Relaxed structures: R-3c LaCuO3(10-14) on Pnma CaTiO3(001)

1 cell of LaCuO3(10-14) on 1 of CaTiO3(001), with [1-210] along [100]; the film is strained by −0.5% and −0.9% in the plane and +0.7% along its normal. The learned potential PET-MAD placed the film on the substrate, for up to three pairs of terminations. DFT then relaxed up to 6 Å on each side of the interface, with the rest of the substrate held and the rest of the film rigid, and the same atoms of each slab alone.

The interface (14 Ca, 10 Cu, 10 La, 72 O and 14 Ti atoms), relaxed in r2SCAN+rVV10:
120
Lattice="5.4441 0 0 0 7.62 0 0 0 44.8" pbc="T T F"
O 1.772 0.066 6.61
O 1.772 3.748 6.61
O 5.259 5.718 7.084
Ca 2.885 5.718 7.309
Ca 2.925 1.909 7.52
O 5.277 1.907 7.548
Ti 0.283 3.86 7.537
Ti 0.284 7.574 7.536
O 3.809 4.017 8.617
O 3.809 7.417 8.618
O 1.05 4.062 9.165
O 1.051 7.368 9.163
O 2.573 1.905 9.795
Ti 2.793 0.005 10.171
Ca 0.244 1.906 10.246
Ti 2.794 3.811 10.172
Ca 5.234 5.717 10.188
O 2.837 5.715 10.586
O 4.298 0.312 11.32
O 4.297 3.498 11.32
O 1.579 0.304 11.757
O 1.579 3.506 11.757
O 0.099 5.715 12.47
Ca 2.947 1.905 12.835
Ti 0 0 12.879
Ti 0 3.81 12.879
Ca 2.497 5.715 12.922
O 5.345 1.905 13.287
O 3.865 4.114 14.001
O 3.865 7.316 14.001
O 1.143 4.114 14.438
O 1.143 7.316 14.438
O 2.623 1.905 15.152
Ca 5.219 5.715 15.516
Ti 2.722 0 15.56
Ca 0.225 1.905 15.604
Ti 2.722 3.81 15.56
O 2.821 5.715 15.968
O 4.302 0.304 16.682
O 4.302 3.506 16.682
O 1.579 0.304 17.119
O 1.579 3.506 17.119
O 0.099 5.715 17.833
Ti 0 0 18.241
Ca 2.947 1.905 18.197
Ti 0 3.81 18.241
Ca 2.497 5.715 18.285
O 5.345 1.905 18.649
O 3.867 4.126 19.361
O 3.867 7.306 19.361
O 1.145 4.12 19.799
O 1.145 7.309 19.797
O 2.627 1.907 20.49
Ca 5.197 5.712 20.842
Ti 2.712 3.806 20.923
Ti 2.711 7.615 20.922
Ca 0.231 1.903 20.954
O 2.819 5.717 21.361
O 4.309 0.299 22.025
O 4.316 3.511 22.018
O 1.589 0.343 22.456
O 1.597 3.477 22.469
O 0.109 5.714 23.162
Ti 5.436 3.818 23.545
Ti 5.443 7.612 23.54
Ca 2.889 1.904 23.666
Ca 2.539 5.714 23.739
O 5.349 1.905 23.964
O 3.944 4.075 24.751
O 3.97 7.353 24.779
O 1.14 4.082 25.108
O 1.172 7.335 25.071
O 2.603 1.907 26.031
Cu 2.692 3.826 26.276
Cu 2.685 7.602 26.27
La 0.075 1.904 26.354
La 5.314 5.722 26.383
O 2.791 5.713 26.614
O 4.076 0.24 27.608
O 4.13 3.576 27.556
O 1.376 0.064 27.687
O 1.435 3.748 27.764
O 5.19 5.723 28.914
Cu 5.4 0.024 29.025
La 2.692 1.883 29.018
Cu 5.385 3.799 29.029
La 2.638 5.699 29.068
O 0.158 1.912 29.18
O 3.895 3.702 30.302
O 4.029 0.145 30.428
O 1.329 7.409 30.353
O 1.187 4.043 30.492
Cu 2.65 0.028 31.749
O 2.38 1.933 31.748
La 5.368 1.933 31.749
Cu 2.651 3.838 31.749
O 2.919 5.742 31.748
La 5.376 5.744 31.749
O 4.116 3.667 33.002
O 1.186 7.476 33.002
O 3.94 0.227 33.12
O 1.397 4.074 33.249
Cu 5.376 0.061 34.431
O 0.205 1.961 34.426
La 2.644 1.971 34.451
Cu 5.393 3.868 34.451
La 2.612 5.797 34.527
O 5.14 5.777 34.491
O 3.997 0.232 35.648
O 3.93 3.717 35.574
O 1.3 7.541 35.98
O 1.218 4.033 36.085
La 5.288 1.987 37.097
O 2.778 5.787 37.104
Cu 2.738 0.087 37.226
O 2.361 1.977 37.177
Cu 2.717 3.871 37.234
La 5.218 5.793 37.161
O 4.341 0.132 38.206
O 4.338 3.834 38.172

The strained slab of R-3c LaCuO3(10-14) alone (10 Cu, 10 La and 30 O atoms), relaxed in r2SCAN+rVV10:
50
Lattice="5.4441 0 0 0 7.62 0 0 0 25.92" pbc="T T F"
O 4.284 0.044 6.505
O 4.28 3.738 6.478
Cu 2.702 0.002 7.444
Cu 2.712 3.785 7.445
La 5.195 5.698 7.529
O 2.376 1.895 7.566
La 5.26 1.89 7.612
O 2.767 5.705 7.602
O 1.255 3.926 8.642
O 1.211 7.484 8.581
O 3.924 0.165 9.122
O 3.97 3.626 9.063
La 2.584 5.691 10.158
O 5.103 5.715 10.164
O 0.16 1.907 10.304
La 2.606 1.897 10.262
Cu 5.342 3.809 10.263
Cu 5.356 7.619 10.259
O 1.347 7.404 11.461
O 3.932 3.654 11.624
O 1.219 4.045 11.597
O 4.051 0.175 11.739
Cu 2.617 0.024 12.958
O 2.347 1.929 12.957
La 5.334 1.928 12.958
Cu 2.617 3.834 12.957
O 2.886 5.738 12.957
La 5.343 5.739 12.958
O 4.083 3.663 14.211
O 1.153 7.472 14.211
O 3.907 0.223 14.329
O 1.364 4.069 14.458
Cu 5.342 0.057 15.64
O 0.172 1.957 15.635
La 2.611 1.967 15.66
Cu 5.359 3.864 15.66
La 2.579 5.793 15.736
O 5.107 5.773 15.699
O 3.897 3.713 16.783
O 3.963 0.228 16.857
O 1.267 7.537 17.189
O 1.185 4.028 17.294
La 5.255 1.982 18.306
O 2.744 5.783 18.313
Cu 2.705 0.083 18.435
O 2.328 1.973 18.386
Cu 2.684 3.867 18.443
La 5.184 5.789 18.369
O 4.307 0.128 19.415
O 4.305 3.83 19.381

The interface (14 Ca, 10 Cu, 10 La, 72 O and 14 Ti atoms), relaxed in r2SCAN+rVV10:
120
Lattice="5.4441 0 0 0 7.62 0 0 0 44.8" pbc="T T F"
O 1.772 0.066 6.615
O 1.772 3.748 6.616
O 5.259 5.718 7.09
Ca 2.885 5.718 7.315
Ca 2.925 1.909 7.526
Ti 0.283 3.86 7.543
Ti 0.284 7.574 7.541
O 5.277 1.907 7.553
O 3.809 4.017 8.623
O 3.809 7.417 8.623
O 1.05 4.062 9.171
O 1.051 7.368 9.168
O 2.573 1.905 9.801
Ti 2.793 0.005 10.176
Ti 2.794 3.811 10.178
Ca 5.234 5.717 10.194
Ca 0.244 1.906 10.251
O 2.837 5.715 10.592
O 4.298 0.312 11.325
O 4.297 3.498 11.326
O 1.579 0.304 11.762
O 1.579 3.506 11.762
O 0.099 5.715 12.476
Ca 2.947 1.905 12.84
Ti 0 0 12.884
Ti 0 3.81 12.884
Ca 2.497 5.715 12.928
O 5.345 1.905 13.292
O 3.865 4.114 14.006
O 3.865 7.316 14.006
O 1.143 4.114 14.443
O 1.143 7.316 14.443
O 2.623 1.905 15.157
Ca 5.219 5.715 15.522
Ti 2.722 0 15.566
Ca 0.225 1.905 15.61
Ti 2.722 3.81 15.566
O 2.821 5.715 15.974
O 4.302 0.304 16.688
O 4.302 3.506 16.688
O 1.579 0.304 17.125
O 1.579 3.506 17.125
O 0.099 5.715 17.839
Ti 0 0 18.247
Ca 2.947 1.905 18.203
Ti 0 3.81 18.247
Ca 2.497 5.715 18.291
O 5.345 1.905 18.655
O 3.869 4.127 19.366
O 3.868 7.307 19.367
O 1.147 4.12 19.805
O 1.146 7.309 19.803
O 2.628 1.908 20.496
Ca 5.197 5.71 20.847
Ti 2.711 3.803 20.929
Ti 2.71 7.612 20.929
Ca 0.232 1.901 20.959
O 2.822 5.718 21.367
O 4.311 0.3 22.031
O 4.323 3.512 22.02
O 1.59 0.343 22.462
O 1.603 3.48 22.477
O 0.111 5.715 23.168
Ti 5.43 3.818 23.549
Ti 5.438 7.61 23.545
Ca 2.882 1.903 23.674
Ca 2.535 5.713 23.743
O 5.351 1.905 23.97
O 3.943 4.073 24.745
O 3.971 7.357 24.783
O 1.138 4.082 25.121
O 1.173 7.334 25.077
O 2.584 1.906 26.041
Cu 2.681 3.825 26.282
Cu 2.672 7.602 26.278
La 0.059 1.902 26.359
La 5.308 5.723 26.39
O 2.788 5.712 26.617
O 4.048 0.245 27.622
O 4.109 3.578 27.55
O 1.345 0.051 27.692
O 1.414 3.758 27.786
O 5.173 5.727 28.928
Cu 5.391 0.026 29.034
La 2.679 1.879 29.027
Cu 5.37 3.8 29.034
La 2.629 5.691 29.067
O 0.148 1.916 29.182
O 3.881 3.702 30.293
O 1.342 7.424 30.346
O 4.054 0.158 30.461
O 1.166 4.047 30.507
O 2.359 1.938 31.749
Cu 2.63 3.842 31.75
O 2.898 5.747 31.75
Cu 2.629 0.033 31.75
La 5.346 1.937 31.75
La 5.355 5.748 31.75
O 4.095 3.672 33.003
O 1.165 7.481 33.003
O 3.882 0.248 33.259
O 1.377 4.056 33.26
Cu 5.338 0.073 34.462
O 0.156 1.984 34.487
La 2.634 1.967 34.499
Cu 5.363 3.884 34.462
La 2.623 5.777 34.498
O 5.101 5.794 34.485
O 3.9 3.75 35.575
O 1.36 7.559 35.574
O 4.043 0.271 36.135
O 1.212 4.085 36.137
Cu 2.496 0.144 37.245
O 2.424 2.053 37.163
La 5.381 2.062 37.162
Cu 2.76 3.955 37.246
O 2.836 5.863 37.17
La 5.319 5.872 37.163
O 0.888 0.083 38.193
O 4.365 3.891 38.199

The strained slab of R-3c LaCuO3(10-14) alone (10 Cu, 10 La and 30 O atoms), relaxed in r2SCAN+rVV10:
50
Lattice="5.4441 0 0 0 7.62 0 0 0 25.92" pbc="T T F"
O 0.904 3.773 6.515
O 4.309 7.584 6.515
Cu 2.483 3.72 7.466
Cu 2.73 7.53 7.466
O 2.424 1.816 7.59
La 5.359 1.798 7.557
O 2.79 5.626 7.588
La 5.298 5.608 7.556
O 4.038 3.608 8.577
O 1.176 7.417 8.576
O 3.872 0.085 9.147
O 1.342 3.896 9.148
O 0.102 1.879 10.233
La 2.601 1.883 10.212
La 2.612 5.693 10.211
O 5.112 5.689 10.234
Cu 5.314 3.785 10.255
Cu 5.345 7.595 10.255
O 3.834 3.637 11.437
O 1.381 7.447 11.436
O 4.108 0.163 11.768
O 1.106 3.974 11.767
Cu 2.607 0.028 12.948
O 2.337 1.933 12.947
La 5.324 1.933 12.948
Cu 2.607 3.838 12.947
O 2.876 5.743 12.947
La 5.333 5.744 12.948
O 4.073 3.668 14.201
O 1.143 7.477 14.201
O 3.86 0.244 14.457
O 1.355 4.052 14.458
Cu 5.316 0.069 15.66
O 0.134 1.98 15.684
La 2.612 1.963 15.696
Cu 5.341 3.88 15.66
La 2.6 5.773 15.696
O 5.079 5.79 15.683
O 3.878 3.746 16.773
O 1.337 7.555 16.772
O 4.021 0.267 17.333
O 1.19 4.08 17.335
Cu 2.473 0.141 18.443
O 2.402 2.049 18.361
La 5.358 2.058 18.36
Cu 2.738 3.951 18.444
O 2.813 5.859 18.367
La 5.296 5.868 18.361
O 0.866 0.079 19.391
O 4.343 3.887 19.397
